Relaxed structures from a DFT study of SiH3(NiPr2) adsorbed on Si(111), with one H on each top Si atom

They can include metastable forms and reference structures, such as a clean host or a free molecule. Learned potentials proposed many of the starting structures, and made any amorphous part.

A slab (C6H35NSi55), relaxed in r2SCAN+rVV10 with the first 27 atoms held:
97
Lattice="11.531 0 0 -5.7655 9.9862 0 0 0 31" pbc="T T F"
H 1.922 1.11 5
H 5.766 1.11 5
H 9.609 1.11 5
H 0 4.438 5
H 3.844 4.438 5
H 7.687 4.438 5
H -1.922 7.767 5
H 1.922 7.767 5
H 5.766 7.767 5
Si 1.922 1.11 6.496
Si 5.766 1.11 6.496
Si 9.609 1.11 6.496
Si 0 4.438 6.496
Si 3.844 4.438 6.496
Si 7.687 4.438 6.496
Si -1.922 7.767 6.496
Si 1.922 7.767 6.496
Si 5.766 7.767 6.496
Si 0 0 7.28
Si 3.844 0 7.28
Si 7.687 0 7.28
Si -1.922 3.329 7.28
Si 1.922 3.329 7.28
Si 5.766 3.329 7.28
Si -3.844 6.657 7.28
Si 0 6.657 7.28
Si 3.844 6.657 7.28
Si 0.001 0 9.627
Si 3.844 0.001 9.628
Si 7.687 0.001 9.628
Si 1.923 3.329 9.63
Si 5.765 3.33 9.633
Si 9.608 3.328 9.629
Si 0.002 6.659 9.626
Si 3.847 6.655 9.632
Si 7.685 6.654 9.629
Si 0 2.219 10.413
Si 3.844 2.218 10.422
Si 7.687 2.219 10.419
Si -1.919 5.549 10.407
Si 1.922 5.549 10.416
Si 5.767 5.546 10.434
Si -3.842 8.873 10.408
Si 0 8.877 10.412
Si 3.845 8.877 10.409
Si 0 2.217 12.764
Si 3.841 2.217 12.776
Si 7.687 2.219 12.773
Si -1.916 5.549 12.755
Si 1.922 5.55 12.767
Si 5.768 5.546 12.795
Si -3.842 8.872 12.755
Si 0 8.877 12.762
Si 3.846 8.879 12.757
Si 1.918 1.099 13.522
Si 5.765 1.106 13.534
Si 9.611 1.108 13.528
Si 0 4.436 13.525
Si 3.837 4.436 13.537
Si 7.705 4.438 13.532
Si -1.92 7.765 13.524
Si 1.926 7.772 13.522
Si 5.766 7.776 13.529
H 1.9 1.072 15.016
H 5.767 1.084 15.029
H 9.615 1.102 15.024
H -0.013 4.432 15.021
H 3.792 4.434 15.03
H 7.767 4.438 15.024
H -1.922 7.763 15.02
H 1.934 7.79 15.017
H 5.765 7.818 15.024
H 5.792 5.715 16.328
H 1.93 5.508 16.36
H 5.858 3.287 16.475
H 3.629 2.119 16.709
H 2.114 3.024 16.721
Si 5.632 4.548 17.23
C 2.826 2.49 17.352
C 1.912 5.826 17.404
H 3.892 6.598 17.38
H 1.447 6.813 17.453
H 2.32 1.627 17.791
N 4.031 4.596 17.842
H 1.274 5.135 17.96
C 3.325 5.877 17.98
H 6.722 4.623 18.251
C 3.394 3.409 18.431
H 5.196 2.247 18.79
H 2.562 3.762 19.049
C 4.347 2.65 19.351
C 3.318 6.382 19.424
H 2.84 7.361 19.49
H 3.839 1.805 19.819
H 4.336 6.466 19.806
H 4.736 3.303 20.134
H 2.766 5.701 20.076

A slab (C6H35NSi55), relaxed in r2SCAN+rVV10 with the first 27 atoms held:
97
Lattice="11.531 0 0 -5.7655 9.9862 0 0 0 31" pbc="T T F"
H 1.922 1.11 5
H 5.766 1.11 5
H 9.609 1.11 5
H 0 4.438 5
H 3.844 4.438 5
H 7.687 4.438 5
H -1.922 7.767 5
H 1.922 7.767 5
H 5.766 7.767 5
Si 1.922 1.11 6.496
Si 5.766 1.11 6.496
Si 9.609 1.11 6.496
Si 0 4.438 6.496
Si 3.844 4.438 6.496
Si 7.687 4.438 6.496
Si -1.922 7.767 6.496
Si 1.922 7.767 6.496
Si 5.766 7.767 6.496
Si 0 0 7.28
Si 3.844 0 7.28
Si 7.687 0 7.28
Si -1.922 3.329 7.28
Si 1.922 3.329 7.28
Si 5.766 3.329 7.28
Si -3.844 6.657 7.28
Si 0 6.657 7.28
Si 3.844 6.657 7.28
Si 0 -0.001 9.629
Si 3.844 0 9.624
Si 7.69 0.001 9.63
Si -1.922 3.328 9.629
Si 1.923 3.331 9.632
Si 5.766 3.329 9.631
Si 0.005 6.655 9.628
Si 3.844 6.657 9.633
Si 7.688 6.654 9.627
Si 0.001 2.219 10.415
Si 3.844 2.216 10.414
Si 7.688 2.219 10.421
Si -1.918 5.548 10.411
Si 1.924 5.549 10.432
Si 5.767 5.548 10.42
Si -3.841 8.874 10.405
Si 0 8.876 10.405
Si 3.846 8.875 10.421
Si 0.002 2.218 12.766
Si 3.843 2.215 12.764
Si 7.689 2.22 12.776
Si -1.915 5.549 12.759
Si 1.926 5.549 12.792
Si 5.768 5.547 12.773
Si -3.839 8.873 12.75
Si 0 8.877 12.75
Si 3.847 8.876 12.776
Si 1.922 1.1 13.52
Si 5.765 1.103 13.525
Si 9.613 1.11 13.534
Si -0.001 4.434 13.535
Si 3.851 4.429 13.534
Si 7.697 4.444 13.525
Si -1.918 7.768 13.52
Si 1.917 7.778 13.532
Si 5.777 7.769 13.528
H 1.914 1.076 15.014
H 5.76 1.078 15.021
H 9.617 1.113 15.031
H -0.024 4.423 15.031
H 3.871 4.387 15.028
H 7.716 4.463 15.02
H -1.918 7.772 15.016
H 1.881 7.825 15.025
H 5.814 7.786 15.022
H 5.75 3.296 16.332
H 3.981 6.742 16.3
H 1.852 5.59 16.526
H 3.514 2.218 16.749
H 1.967 3.067 16.778
Si 3.081 6.03 17.24
H 5.731 5.552 17.321
C 2.713 2.567 17.402
C 6.057 3.452 17.367
H 7.145 3.544 17.392
N 3.941 4.673 17.839
H 2.238 1.697 17.864
H 5.792 2.561 17.941
C 5.406 4.708 17.942
H 2.636 7.023 18.265
C 3.252 3.531 18.458
H 1.353 4.509 18.859
H 3.992 2.996 19.061
C 2.142 3.982 19.404
C 5.881 4.974 19.371
H 6.969 5.053 19.409
H 5.452 5.902 19.753
H 1.68 3.123 19.893
H 5.586 4.162 20.041
H 2.532 4.652 20.172

A slab (C6H35NSi55), relaxed in r2SCAN+rVV10 with the first 27 atoms held:
97
Lattice="11.531 0 0 -5.7655 9.9862 0 0 0 31" pbc="T T F"
H 1.922 1.11 5
H 5.766 1.11 5
H 9.609 1.11 5
H 0 4.438 5
H 3.844 4.438 5
H 7.687 4.438 5
H -1.922 7.767 5
H 1.922 7.767 5
H 5.766 7.767 5
Si 1.922 1.11 6.496
Si 5.766 1.11 6.496
Si 9.609 1.11 6.496
Si 0 4.438 6.496
Si 3.844 4.438 6.496
Si 7.687 4.438 6.496
Si -1.922 7.767 6.496
Si 1.922 7.767 6.496
Si 5.766 7.767 6.496
Si 0 0 7.28
Si 3.844 0 7.28
Si 7.687 0 7.28
Si -1.922 3.329 7.28
Si 1.922 3.329 7.28
Si 5.766 3.329 7.28
Si -3.844 6.657 7.28
Si 0 6.657 7.28
Si 3.844 6.657 7.28
Si 0 -0.001 9.631
Si 7.69 0 9.627
Si -1.921 3.328 9.629
Si 1.92 3.33 9.63
Si 5.766 3.332 9.629
Si 0.001 6.656 9.628
Si 3.845 6.656 9.633
Si 7.684 6.655 9.632
Si -1.922 9.985 9.623
Si 0 2.217 10.421
Si 3.844 2.217 10.403
Si 7.687 2.22 10.411
Si -1.922 5.547 10.415
Si 1.922 5.548 10.421
Si 5.764 5.547 10.434
Si -3.841 8.876 10.412
Si 0.001 8.877 10.404
Si 3.844 8.875 10.421
Si 3.844 2.215 12.748
Si 0 8.879 12.749
Si 0 2.216 12.775
Si 7.685 2.221 12.76
Si -1.921 5.546 12.766
Si 1.92 5.548 12.776
Si 5.763 5.546 12.794
Si -3.839 8.875 12.761
Si 3.844 8.874 12.775
Si 1.93 1.107 13.524
Si 5.764 1.109 13.519
Si 9.602 1.11 13.527
Si -0.001 4.436 13.534
Si 3.836 4.422 13.53
Si 7.694 4.435 13.536
Si -1.914 7.767 13.521
Si 1.914 7.772 13.528
Si 5.773 7.774 13.534
H 1.954 1.113 15.02
H 5.759 1.106 15.015
H 9.578 1.116 15.022
H -0.005 4.439 15.031
H 3.808 4.356 15.023
H 7.716 4.419 15.031
H -1.892 7.772 15.015
H 1.876 7.797 15.021
H 5.808 7.815 15.027
H 3.701 6.728 16.218
H -5.666 9.96 16.326
H 5.746 5.438 16.49
H -3.654 6.756 16.826
H -3.659 8.521 16.803
Si 4.739 6.287 17.181
H 3.866 8.838 17.228
C 11.303 0.16 17.35
H 10.692 1.064 17.355
C -3.599 7.648 17.455
N 5.482 7.7 17.808
C 4.735 8.962 17.886
H 0.656 0.358 17.96
H -2.624 7.652 17.951
H 4.067 5.405 18.183
C 6.793 7.65 18.473
H 6.845 5.514 18.875
H -4.65 8.557 19.08
H 9.379 0.167 19.315
C 4.212 9.24 19.296
C 6.902 6.46 19.423
H 3.593 8.413 19.646
H -3.671 6.473 19.947
H 5.036 9.371 20.002
H 6.099 6.475 20.161

A slab (C6H35NSi55), relaxed in r2SCAN+rVV10 with the first 27 atoms held:
97
Lattice="11.531 0 0 -5.7655 9.9862 0 0 0 31" pbc="T T F"
H 1.922 1.11 5
H 5.766 1.11 5
H 9.609 1.11 5
H 0 4.438 5
H 3.844 4.438 5
H 7.687 4.438 5
H -1.922 7.767 5
H 1.922 7.767 5
H 5.766 7.767 5
Si 1.922 1.11 6.496
Si 5.766 1.11 6.496
Si 9.609 1.11 6.496
Si 0 4.438 6.496
Si 3.844 4.438 6.496
Si 7.687 4.438 6.496
Si -1.922 7.767 6.496
Si 1.922 7.767 6.496
Si 5.766 7.767 6.496
Si 0 0 7.28
Si 3.844 0 7.28
Si 7.687 0 7.28
Si -1.922 3.329 7.28
Si 1.922 3.329 7.28
Si 5.766 3.329 7.28
Si -3.844 6.657 7.28
Si 0 6.657 7.28
Si 3.844 6.657 7.28
Si 3.844 -0.001 9.622
Si 11.528 0.001 9.627
Si -1.922 3.328 9.629
Si 1.923 3.333 9.629
Si 5.768 3.329 9.629
Si 0.003 6.655 9.632
Si 3.843 6.657 9.634
Si 7.687 6.655 9.629
Si 1.923 9.985 9.631
Si 0.003 2.221 10.41
Si 3.845 2.217 10.405
Si 7.688 2.218 10.419
Si -1.921 5.547 10.415
Si 1.925 5.548 10.433
Si 5.766 5.548 10.421
Si -3.843 8.878 10.401
Si -0.002 8.877 10.41
Si 3.845 8.876 10.426
Si -3.843 8.879 12.745
Si 0.006 2.223 12.759
Si 3.846 2.215 12.751
Si 7.689 2.217 12.773
Si -1.921 5.546 12.766
Si 1.927 5.548 12.794
Si 5.768 5.546 12.775
Si -0.005 8.876 12.758
Si 3.845 8.876 12.783
Si 1.926 1.107 13.518
Si 5.762 1.106 13.525
Si 9.62 1.116 13.527
Si -0.001 4.436 13.535
Si 3.853 4.422 13.533
Si 7.691 4.436 13.534
Si -1.929 7.768 13.517
Si 1.913 7.775 13.534
Si 5.779 7.77 13.527
H 1.928 1.102 15.015
H 5.745 1.107 15.021
H 9.642 1.138 15.022
H -0.02 4.418 15.031
H 3.879 4.357 15.025
H 7.695 4.437 15.03
H -1.957 7.775 15.01
H 1.865 7.82 15.025
H 5.833 7.788 15.02
H 3.925 6.759 16.089
H 7.836 0.015 16.361
H 1.984 5.441 16.606
H 4.382 8.994 16.642
H -0.109 6.619 16.712
H -0.181 8.382 16.716
Si 3.009 6.35 17.178
C 7.81 0.156 17.444
C -0.235 7.497 17.352
H 8.264 1.122 17.676
C 4.271 9.057 17.727
H 6.765 0.196 17.755
H -1.233 7.448 17.795
N 2.194 7.704 17.857
H 10.475 0.016 18.05
H 3.82 5.542 18.14
C 2.806 9.009 18.132
H 4.849 8.248 18.181
C 0.845 7.536 18.43
H 0.883 5.39 18.789
H 0.67 8.42 19.052
H 2.757 9.179 19.221
C 0.754 6.319 19.349
H -0.226 6.276 19.83
H 1.519 6.361 20.126
